Relaxed structures: I4mm BaSrTi2O6(100) [perovskite (110)] on F-43m AlSb(110)

2 cells of BaSrTi2O6(100) on 3 of AlSb(110), with [001] along [1-1-2]; the film is strained by −4.3% and −4.8% in the plane and +3.1% along its normal. The learned potential PET-MAD placed the film on the substrate, for up to three pairs of terminations. DFT then relaxed up to 6 Å on each side of the interface, with the rest of the substrate held and the rest of the film rigid, and the same atoms of each slab alone.

The strained slab of I4mm BaSrTi2O6(100) [perovskite (110)] alone (14 Ba, 84 O, 14 Sr and 28 Ti atoms), relaxed in r2SCAN+rVV10:
140
Lattice="4.3594 6.1652 0 -8.7189 6.1652 0 0 0 33.6" pbc="T T F"
O 0.109 3.818 7.041
O -4.25 6.9 7.041
O 0.037 8.978 7.041
O -4.323 12.06 7.041
Ba 2.254 4.848 7.836
Ba -2.106 7.93 7.835
O 0.076 6.394 7.883
O -4.284 9.477 7.882
Ti -0.819 4.723 8.235
Ti -5.178 7.806 8.235
Ti 0.965 8.071 8.23
Ti -3.394 11.153 8.23
Sr 0.078 1.772 8.316
O -2.095 3.298 8.31
Sr -4.282 4.854 8.316
O -6.454 6.38 8.31
O -2.147 5.748 9.499
O 2.29 7.017 9.508
O -6.507 8.831 9.499
O -2.07 10.1 9.507
O 0.102 4.266 9.739
O -4.257 7.348 9.739
O 0.066 8.531 9.739
O -4.294 11.614 9.739
O 0.075 1.768 10.93
O -4.285 4.851 10.93
Ti 1.21 3.314 11.037
Ti -3.15 6.397 11.036
Ti 3.27 6.409 11.022
Ti -1.089 9.491 11.022
Ba -2.106 3.312 11.065
Ba -6.465 6.395 11.065
Sr 0.071 6.395 11.12
Sr -4.289 9.477 11.12
O 2.289 4.826 11.169
O -2.07 7.909 11.17
O 2.246 7.174 12.438
O -2.114 10.257 12.438
O 0.08 4.043 12.502
O -2.11 5.58 12.468
O -4.28 7.126 12.502
O -6.47 8.662 12.468
O 0.098 8.761 12.533
O -4.261 11.844 12.533
Sr 0.065 1.775 13.921
O -2.044 3.266 13.926
Sr -4.294 4.857 13.921
Ti -1.048 4.875 13.92
Ba 2.249 4.857 13.922
O -6.403 6.349 13.926
O 0.09 6.381 13.919
Ba -2.11 7.94 13.922
Ti -5.408 7.957 13.92
Ti 1.134 7.961 13.919
O -4.269 9.463 13.919
Ti -3.226 11.044 13.919
O -2.099 5.604 15.344
O -6.459 8.687 15.344
O 0.096 8.711 15.342
O -4.263 11.794 15.342
O 0.099 4.089 15.379
O 2.258 7.143 15.38
O -4.261 7.171 15.379
O -2.102 10.226 15.38
O 0.09 1.757 16.794
Ba -2.11 3.316 16.797
Ti 1.134 3.337 16.795
O -4.269 4.84 16.794
O 2.316 4.807 16.801
Ba -6.47 6.399 16.797
Ti -3.226 6.42 16.795
Sr 0.065 6.398 16.797
Ti 3.311 6.416 16.795
O -2.044 7.89 16.801
Sr -4.294 9.481 16.797
Ti -1.048 9.499 16.795
O 0.096 4.087 18.218
O 2.26 7.146 18.219
O -4.263 7.17 18.218
O -2.099 10.228 18.219
O -2.102 5.602 18.255
O -6.461 8.685 18.255
O 0.099 8.713 18.254
O -4.261 11.795 18.254
Sr 0.065 1.775 19.672
O -2.044 3.266 19.677
Sr -4.294 4.857 19.672
Ti -1.048 4.875 19.67
Ba 2.249 4.857 19.672
O -6.403 6.349 19.677
O 0.09 6.381 19.67
Ba -2.11 7.94 19.672
Ti -5.408 7.957 19.67
Ti 1.134 7.961 19.67
O -4.269 9.463 19.67
Ti -3.226 11.044 19.67
O 0.099 4.089 21.13
O -2.099 5.604 21.094
O 2.258 7.143 21.131
O -4.261 7.171 21.13
O -6.459 8.687 21.094
O 0.096 8.711 21.093
O -2.102 10.226 21.131
O -4.263 11.794 21.093
Ba -2.102 3.306 22.516
O 2.302 4.821 22.45
Ba -6.461 6.389 22.516
Sr 0.079 6.392 22.465
O -2.057 7.903 22.45
Sr -4.28 9.475 22.465
O 0.085 1.764 22.635
Ti 1.133 3.376 22.572
O -4.275 4.847 22.635
Ti 3.36 6.34 22.564
Ti -3.227 6.459 22.572
Ti -0.999 9.423 22.564
O -1.953 5.676 23.864
O 2.116 7.08 23.866
O -6.313 8.759 23.864
O -2.244 10.163 23.866
O 0.222 4.088 24.082
O -4.138 7.171 24.082
O -0.04 8.703 24.095
O -4.399 11.786 24.095
Sr 0.083 1.76 25.282
O -2.083 3.299 25.282
Sr -4.276 4.843 25.282
O -6.443 6.381 25.282
Ti -1.204 4.986 25.354
Ti 1.363 7.787 25.352
Ti -5.564 8.069 25.354
Ti -2.997 10.87 25.352
O 0.084 6.384 25.705
O -4.275 9.467 25.705
Ba 2.264 4.846 25.782
Ba -2.096 7.929 25.782
O -2.355 5.557 26.566
O 2.518 7.215 26.565
O -6.714 8.64 26.566
O -1.842 10.298 26.565
